Relaxed surfaces of TiSnS3 (Pnma)

Miller indices refer to the conventional cell with roughly a = 9.0 Å, b = 3.6 Å, c = 13.4 Å. A slab's termination, or an adsorbate's site, needn't be the most stable one. Unless it was free, the lattice is the bulk crystal's, which may come from another functional.

A (001) slab (12 S, 4 Sn and 4 Ti atoms), relaxed in r2SCAN+rVV10:
20
Lattice="3.5632 0 0 0 8.9708 0 0 0 27.1836" pbc="T T F"
S 2.672 6.599 7.312
Sn 0.891 4.91 8.101
S 0.891 0.171 8.764
Ti 2.672 7.626 9.468
S 2.672 2.881 10.138
S 0.891 6.147 10.344
Ti 0.891 1.375 10.856
S 2.672 8.829 11.611
Sn 2.672 4.044 12.584
S 0.891 2.275 13.122
S 0.891 6.76 14.062
Sn 2.672 8.529 14.599
S 2.672 4.343 15.572
Ti 0.891 5.861 16.327
S 0.891 1.661 16.839
S 2.672 7.367 17.045
Ti 2.672 3.14 17.715
S 0.891 4.656 18.419
Sn 0.891 0.424 19.083
S 2.672 2.114 19.872

A (101) slab (24 S, 8 Sn and 8 Ti atoms), relaxed in r2SCAN+rVV10:
40
Lattice="3.5632 0 0 0 16.155 0 0 0 31.5024" pbc="T T F"
Sn 0.891 15.544 7.529
S 2.672 0.975 8.407
S 0.891 6.557 9.571
S 0.891 14.332 9.779
Sn 0.891 3.929 9.978
Ti 2.672 15.844 10.534
S 2.672 9.173 11.088
Ti 2.672 6.805 11.195
S 0.891 1.198 11.297
S 2.672 4.367 11.731
S 0.891 11.753 12.365
S 2.672 14.895 12.712
Ti 0.891 9.395 12.771
S 0.891 6.957 12.91
Ti 0.891 0.252 13.548
Sn 2.672 12.164 14.165
S 2.672 1.687 14.331
S 2.672 9.535 14.449
Sn 0.891 4.668 14.8
S 0.891 15.037 15.528
S 2.672 6.1 15.975
Sn 2.672 0.313 16.702
S 0.891 11.601 17.054
S 0.891 3.294 17.172
Sn 0.891 8.973 17.337
Ti 2.672 4.729 17.955
S 2.672 14.179 18.593
Ti 2.672 11.741 18.731
S 0.891 6.241 18.79
S 2.672 9.383 19.138
S 0.891 0.615 19.772
S 2.672 3.784 20.205
Ti 0.891 14.331 20.308
S 0.891 11.963 20.415
Ti 0.891 5.292 20.968
Sn 2.672 1.052 21.524
S 2.672 6.805 21.723
S 2.672 14.579 21.932
S 0.891 4.006 23.096
Sn 2.672 5.593 23.974

A (100) slab (24 S, 8 Sn and 8 Ti atoms), relaxed in r2SCAN+rVV10:
40
Lattice="3.5632 0 0 0 13.4354 0 0 0 36.3131" pbc="T T F"
Sn 0.891 2.138 7.389
S 0.891 13.282 8.525
S 2.672 2.917 9.019
Ti 2.672 0.618 10.036
S 2.672 12.018 11.228
S 0.891 1.433 11.505
Sn 0.891 4.433 11.895
Ti 0.891 12.757 12.774
S 0.891 6.856 13.038
S 2.672 3.831 13.608
S 0.891 10.56 13.7
S 2.672 0.126 14.232
Ti 2.672 6.123 14.497
Sn 2.672 11.175 15.443
S 2.672 8.148 15.79
S 0.891 5.318 16.032
Sn 0.891 2.321 16.337
Ti 0.891 7.358 17.319
S 0.891 13.33 17.524
S 2.672 2.894 18.094
S 0.891 9.611 18.219
S 2.672 6.612 18.789
Ti 2.672 0.641 18.994
Sn 2.672 9.039 19.976
S 2.672 12.035 20.281
S 0.891 1.43 20.523
Sn 0.891 4.457 20.87
Ti 0.891 12.841 21.816
S 0.891 6.844 22.081
S 2.672 3.842 22.613
S 0.891 10.549 22.705
S 2.672 0.138 23.275
Ti 2.672 6.04 23.539
Sn 2.672 11.151 24.418
S 2.672 8.151 24.808
S 0.891 5.301 25.085
Ti 0.891 7.336 26.277
S 0.891 9.635 27.294
S 2.672 6.564 27.788
Sn 2.672 8.856 28.925

A (103) slab (36 S, 12 Sn and 12 Ti atoms), relaxed in r2SCAN+rVV10 with the first 34 atoms held:
60
Lattice="3.5632 0 0 0 30.0796 0 0 0 30.4789" pbc="T T F"
S 2.672 7.242 11.626
Ti 0.891 0.971 12.434
S 2.672 2.623 12.414
S 2.672 29.336 12.443
S 0.891 14.519 12.555
S 2.672 17.561 12.619
S 2.672 11.681 12.778
S 0.891 26.425 13.694
S 0.891 20.545 13.853
S 2.672 23.587 13.917
Ti 2.672 7.056 14.038
S 0.891 8.77 14.029
S 0.891 5.403 14.058
S 0.891 0.784 14.846
Sn 2.672 27.744 15
Sn 2.672 2.62 15.115
Ti 2.672 21.522 15.186
Ti 0.891 24.61 15.293
Sn 0.891 13.432 15.364
Sn 0.891 18.388 15.479
S 2.672 15.269 15.633
Ti 0.891 8.997 16.441
S 2.672 10.65 16.421
S 2.672 7.282 16.45
S 0.891 22.545 16.562
S 2.672 25.587 16.626
S 2.672 19.707 16.785
S 0.891 4.372 17.701
S 2.672 1.533 17.924
S 0.891 28.571 17.86
Ti 2.672 15.082 18.045
S 0.891 16.796 18.036
S 0.891 13.429 18.065
S 0.891 8.81 18.853
Sn 0.891 27.51 7.557
S 2.672 29.322 7.582
S 0.891 18.462 9.716
S 0.891 12.548 9.83
S 2.672 15.569 9.879
S 0.891 0.81 10.027
Ti 2.672 29.209 10.035
S 0.891 27.511 10.109
Ti 2.672 13.55 11.147
Ti 0.891 16.599 11.206
Sn 2.672 19.66 11.157
Sn 0.891 10.457 11.449
Sn 0.891 5.376 11.481
Sn 2.672 5.596 19.03
Sn 2.672 10.676 18.997
Ti 0.891 2.502 19.331
Sn 0.891 26.472 19.322
Ti 2.672 29.533 19.273
Ti 0.891 16.923 20.444
S 2.672 18.621 20.37
S 2.672 15.242 20.452
S 0.891 0.483 20.6
S 2.672 3.504 20.649
S 2.672 27.67 20.763
S 0.891 16.81 22.897
Sn 2.672 18.622 22.922
